Relaxed structures: Pnma BaBr2(100) on P42/mnm SnO2(100)

1 cell of BaBr2(100) on 3 of SnO2(100), with [010] along [010]; the film is strained by −3.1% and −3.8% in the plane and +3.7% along its normal. The learned potential PET-MAD placed the film on the substrate, for up to three pairs of terminations. DFT then relaxed up to 6 Å on each side of the interface, with the rest of the substrate held and the rest of the film rigid, and the same atoms of each slab alone.

The strained slab of Pnma BaBr2(100) alone (10 Ba and 20 Br atoms), relaxed in r2SCAN+rVV10:
30
Lattice="0 4.7519 0 -9.6145 0 0 0 0 33.6" pbc="T T F"
Br -2.802 1.943 6.671
Br -6.693 1.94 6.858
Ba -4.694 4.317 8.037
Ba -9.515 1.939 8.37
Br -1.728 4.315 9.279
Br -7.521 4.312 9.976
Br -4.354 1.937 10.631
Br -0.443 1.939 11.589
Ba -7.112 1.939 12.529
Ba -2.304 4.314 12.52
Br -5.272 4.314 13.489
Br -9.122 4.315 14.393
Br -2.73 1.922 14.929
Br -6.582 1.931 15.833
Ba -9.551 1.925 16.804
Ba -4.745 4.304 16.794
Br -1.775 4.306 17.765
Br -7.538 4.303 18.669
Br -4.32 1.942 19.204
Br -0.465 1.936 20.108
Ba -7.112 1.939 21.078
Ba -2.304 4.314 21.069
Br -5.25 4.316 22.009
Br -9.162 4.314 22.969
Br -2.714 1.935 23.624
Br -6.535 1.938 24.319
Ba -4.709 4.315 25.229
Ba -9.501 1.94 25.561
Br -1.885 4.316 26.74
Br -7.609 4.319 26.929

The interface (10 Ba, 20 Br, 48 O and 24 Sn atoms), relaxed in r2SCAN+rVV10:
102
Lattice="0 4.7519 0 -9.6145 0 0 0 0 56" pbc="T T F"
O -6.41 1.725 7.56
O -3.206 1.725 7.56
O -0.001 1.725 7.56
Sn -8.013 2.321 8.594
Sn -4.808 2.321 8.594
Sn -1.603 2.321 8.594
O -6.41 3.425 9.453
O -3.205 3.425 9.453
O 0 3.425 9.453
O -8.013 0.973 10.111
O -4.809 0.973 10.111
O -1.604 0.973 10.111
Sn -6.411 0.005 10.996
Sn -3.206 0.005 10.996
Sn -0.001 0.005 10.996
O -8.013 3.822 11.903
O -4.809 3.822 11.903
O -1.604 3.822 11.903
O -6.41 1.451 12.455
O -3.205 1.451 12.455
O 0 1.451 12.455
Sn -8.012 2.376 13.368
Sn -4.807 2.376 13.368
Sn -1.602 2.376 13.368
O -6.41 3.3 14.291
O -3.205 3.3 14.291
O 0 3.3 14.291
O -8.012 0.923 14.82
O -4.807 0.923 14.82
O -1.602 0.923 14.82
Sn -6.41 0 15.744
Sn -3.205 0 15.744
Sn 0 0 15.744
O -8.012 3.828 16.667
O -4.807 3.828 16.667
O -1.602 3.828 16.667
O -6.41 1.452 17.196
O -3.205 1.452 17.196
O 0 1.452 17.196
Sn -8.012 2.376 18.119
Sn -4.807 2.376 18.119
Sn -1.602 2.376 18.119
O -6.41 3.3 19.043
O -3.205 3.3 19.043
O 0 3.3 19.043
O -8.012 0.923 19.572
O -4.807 0.923 19.572
O -1.602 0.923 19.572
Sn -6.41 0 20.495
Sn -3.205 0 20.495
Sn 0 0 20.495
O -8.019 3.817 21.388
O -4.798 3.819 21.394
O -1.605 3.822 21.424
O -6.41 1.409 21.97
O -0.025 1.441 21.969
O -3.18 1.45 21.966
Sn -8.037 2.373 22.828
Sn -4.779 2.376 22.84
Sn -1.606 2.399 22.932
O -6.411 3.332 23.634
O -9.6 3.364 23.773
O -3.221 3.358 23.815
O -4.795 1.032 24.37
O -8.025 1.058 24.392
O -1.598 1.015 24.455
Sn -6.411 4.713 25.049
Sn -9.603 4.717 25.318
Sn -3.226 4.719 25.376
O -7.908 3.923 26.135
O -4.971 3.978 26.216
O -1.572 3.928 26.284
Br -3.426 1.531 27.54
Br -9.198 1.421 27.773
Ba -6.674 3.582 28.457
Ba -1.574 3.799 28.995
Br -5.795 1.216 30.149
Br -2.072 1.363 31.121
Br -8.651 3.677 31.2
Br -4.653 3.671 32.49
Ba -6.47 1.308 33.427
Ba -1.663 3.685 33.436
Br -9.437 1.308 34.396
Br -3.673 1.309 35.3
Br -6.895 3.667 35.836
Br -1.133 3.677 36.74
Ba -8.91 1.298 37.701
Ba -4.103 3.671 37.711
Br -5.94 1.3 38.672
Br -2.089 1.296 39.576
Br -8.485 3.688 40.111
Br -4.631 3.682 41.016
Ba -6.47 1.308 41.976
Ba -1.663 3.685 41.985
Br -9.433 1.31 43.028
Br -3.662 1.306 43.757
Br -6.875 3.683 44.39
Br -1.143 3.686 45.42
Ba -4.18 3.684 46.061
Ba -8.622 1.31 46.445
Br -5.457 1.308 47.624
Br -8.595 3.685 48.452

The strained slab of Pnma BaBr2(100) alone (10 Ba and 20 Br atoms), relaxed in r2SCAN+rVV10:
30
Lattice="0 4.7519 0 -9.6145 0 0 0 0 34.56" pbc="T T F"
Br -3.8 1.296 6.568
Br -0.708 3.671 7.406
Ba -3.854 3.673 8.56
Ba -9.051 1.295 8.936
Br -6.018 1.296 9.542
Br -2.147 1.296 10.613
Br -8.521 3.671 11.244
Br -4.691 3.672 11.964
Ba -6.531 1.296 13.003
Ba -1.724 3.673 13.012
Br -9.499 1.296 13.972
Br -3.735 1.297 14.876
Br -6.957 3.656 15.412
Br -1.194 3.665 16.316
Ba -8.972 1.286 17.277
Ba -4.164 3.659 17.287
Br -6.002 1.288 18.248
Br -2.151 1.284 19.152
Br -8.547 3.676 19.687
Br -4.692 3.67 20.591
Ba -6.531 1.296 21.552
Ba -1.724 3.673 21.561
Br -9.494 1.298 22.604
Br -3.724 1.294 23.333
Br -6.937 3.671 23.966
Br -1.204 3.674 24.996
Ba -4.242 3.672 25.637
Ba -8.684 1.299 26.021
Br -5.519 1.296 27.2
Br -8.656 3.673 28.028
